Relaxed surfaces of CrVTi4C6 (P2/m)

Miller indices refer to the conventional cell with roughly a = 5.2 Å, b = 3.0 Å, c = 7.4 Å, beta = 90.0°. A slab's termination, or an adsorbate's site, needn't be the most stable one. Unless it was free, the lattice is the bulk crystal's, which may come from another functional.

A (11-2) slab (24 C, 4 Cr, 16 Ti and 4 V atoms), relaxed in r2SCAN:
48
Lattice="6.0289 0 0 -3.027 9.0318 0 0 0 21.1687" pbc="T T F"
C -1.518 7.537 7.319
C 1.496 7.539 7.321
C 1.515 1.585 7.407
C 4.515 1.579 7.39
C 1.506 4.435 7.366
C 4.492 4.428 7.368
Ti -0.006 5.993 7.416
Ti 3.004 5.993 7.425
Ti 0 0.04 7.457
Ti 3.017 0.051 7.467
V -0.017 2.988 7.588
Cr 2.994 3.007 7.623
C 0.015 0.052 9.52
C 3.011 0.051 9.53
C -0.011 2.969 9.5
C 3.001 2.972 9.485
Ti -1.512 4.512 9.546
Ti 1.493 4.513 9.543
C -0.009 6.023 9.485
C 3.006 6.026 9.489
Ti -1.514 7.553 9.528
Ti 1.5 7.571 9.527
V 1.487 1.469 9.587
Cr 4.518 1.493 9.571
Cr 0 0.017 11.597
V 3.031 0.041 11.581
C 1.507 1.459 11.639
C 4.504 1.459 11.648
Ti -0.009 2.971 11.641
Ti 3.006 2.989 11.641
Ti -0.002 6.029 11.625
Ti 3.003 6.031 11.622
C 1.501 4.519 11.683
C 4.514 4.516 11.679
C -1.51 7.57 11.684
C 1.502 7.573 11.669
Cr -1.504 7.535 13.545
V 1.508 7.554 13.581
Ti 1.502 1.459 13.701
Ti 4.518 1.471 13.711
Ti -1.512 4.549 13.744
C -0.005 3.003 13.848
C 3.009 3.005 13.849
Ti 1.498 4.549 13.753
C -0.014 6.107 13.802
C 3.028 6.115 13.8
C -0.023 8.958 13.761
C 3.005 8.963 13.778

A (11-2) slab with H added as an adsorbate (24 C, 4 Cr, 1 H, 16 Ti and 4 V atoms, net moment 0.9 μB), relaxed in r2SCAN with the first 24 atoms held:
49
Lattice="6.0289 0 0 3.0019 9.0318 0 0 0 21.1687" pbc="T T F"
C 4.515 1.579 6.14
C 1.506 4.435 6.116
C 4.492 4.428 6.118
C 4.511 7.537 6.069
C 7.525 7.539 6.071
Ti 6.029 0.04 6.207
Ti 3.017 0.051 6.217
C 1.515 1.585 6.157
Ti 3.004 5.993 6.175
Ti 6.023 5.993 6.166
V 6.012 2.988 6.338
Cr 2.994 3.007 6.373
C 3.001 2.972 8.235
C 6.018 2.969 8.25
C 3.006 6.026 8.239
C 6.019 6.023 8.235
C 3.011 0.051 8.28
C 6.044 0.052 8.27
V 1.487 1.469 8.337
Cr 4.518 1.493 8.321
Ti 4.517 4.512 8.296
Ti 7.522 4.513 8.293
Ti 4.515 7.553 8.278
Ti 7.529 7.571 8.277
Cr 0.007 0.008 10.345
V 3.022 0.037 10.319
C 1.506 1.453 10.381
C 4.506 1.46 10.392
Ti 3.006 2.98 10.376
Ti 6.021 2.954 10.37
C 1.502 4.519 10.434
C 4.509 4.519 10.435
Ti 3.01 6.041 10.397
Ti 6.017 6.036 10.374
C 4.522 7.573 10.42
C 7.528 7.574 10.421
Cr 4.565 7.558 12.333
V 7.483 7.584 12.327
Ti 1.498 1.455 12.446
Ti 4.517 1.463 12.444
Ti 4.536 4.499 12.479
Ti 7.499 4.509 12.48
C 6.011 8.966 12.518
C 3.008 2.991 12.597
C 6.023 3.003 12.591
C 3.019 6.1 12.63
C 6.022 6.108 12.561
C 2.997 8.975 12.55
H 2.992 5.928 13.735

A (11-2) slab with S added as an adsorbate (24 C, 4 Cr, 1 S, 16 Ti and 4 V atoms, net moment 0.2 μB), relaxed in r2SCAN with the first 24 atoms held:
49
Lattice="6.0289 0 0 3.0019 9.0318 0 0 0 21.1687" pbc="T T F"
C 4.515 1.579 6.14
C 1.506 4.435 6.116
C 4.492 4.428 6.118
C 4.511 7.537 6.069
C 7.525 7.539 6.071
Ti 6.029 0.04 6.207
Ti 3.017 0.051 6.217
C 1.515 1.585 6.157
Ti 3.004 5.993 6.175
Ti 6.023 5.993 6.166
V 6.012 2.988 6.338
Cr 2.994 3.007 6.373
C 3.001 2.972 8.235
C 6.018 2.969 8.25
C 3.006 6.026 8.239
C 6.019 6.023 8.235
C 3.011 0.051 8.28
C 6.044 0.052 8.27
V 1.487 1.469 8.337
Cr 4.518 1.493 8.321
Ti 4.517 4.512 8.296
Ti 7.522 4.513 8.293
Ti 4.515 7.553 8.278
Ti 7.529 7.571 8.277
V 3.034 0.025 10.318
Cr 6.029 0.018 10.342
C 1.507 1.458 10.393
C 4.506 1.457 10.404
Ti 3.007 2.996 10.39
Ti 6.02 2.998 10.43
C 4.515 4.519 10.433
C 7.529 4.524 10.44
Ti 3.003 6.04 10.369
Ti 6.027 6.028 10.37
C 4.522 7.568 10.423
C 7.533 7.573 10.411
Cr 4.543 7.537 12.281
V 7.537 7.553 12.325
Ti 1.527 1.423 12.443
Ti 4.491 1.44 12.453
C 6.024 2.981 12.521
Ti 1.519 4.57 12.54
Ti 4.493 4.577 12.536
C 6 6.161 12.524
C 3.011 8.951 12.516
C 6.009 8.957 12.514
C 3.005 3.001 12.568
C 3.018 6.103 12.56
S 6 3.354 14.244

A (11-2) slab with S added as an adsorbate (24 C, 4 Cr, 1 S, 16 Ti and 4 V atoms, net moment 0.3 μB), relaxed in r2SCAN with the first 24 atoms held:
49
Lattice="6.0289 0 0 3.0019 9.0318 0 0 0 21.1687" pbc="T T F"
C 4.515 1.579 6.14
C 1.506 4.435 6.116
C 4.492 4.428 6.118
C 4.511 7.537 6.069
C 7.525 7.539 6.071
Ti 6.029 0.04 6.207
Ti 3.017 0.051 6.217
C 1.515 1.585 6.157
Ti 3.004 5.993 6.175
Ti 6.023 5.993 6.166
V 6.012 2.988 6.338
Cr 2.994 3.007 6.373
C 3.001 2.972 8.235
C 6.018 2.969 8.25
C 3.006 6.026 8.239
C 6.019 6.023 8.235
C 3.011 0.051 8.28
C 6.044 0.052 8.27
V 1.487 1.469 8.337
Cr 4.518 1.493 8.321
Ti 4.517 4.512 8.296
Ti 7.522 4.513 8.293
Ti 4.515 7.553 8.278
Ti 7.529 7.571 8.277
V 3.027 0.045 10.312
Cr 6.027 0.022 10.341
C 1.505 1.461 10.38
C 4.509 1.463 10.389
Ti 3.005 2.986 10.397
Ti 6.019 2.97 10.384
C 4.511 4.516 10.437
C 7.527 4.521 10.439
Ti 3.005 6.017 10.424
Ti 6.023 6.02 10.376
C 4.523 7.576 10.418
C 7.525 7.577 10.415
Cr 4.58 7.595 12.28
V 7.476 7.597 12.316
Ti 1.499 1.464 12.443
Ti 4.518 1.471 12.451
Ti 4.516 4.516 12.544
C 6.007 6.147 12.539
C 3.012 8.985 12.522
C 6.012 8.974 12.516
C 3.009 2.963 12.557
C 6.022 3.016 12.608
Ti 7.507 4.515 12.55
C 3.027 6.148 12.565
S 2.975 5.662 14.249
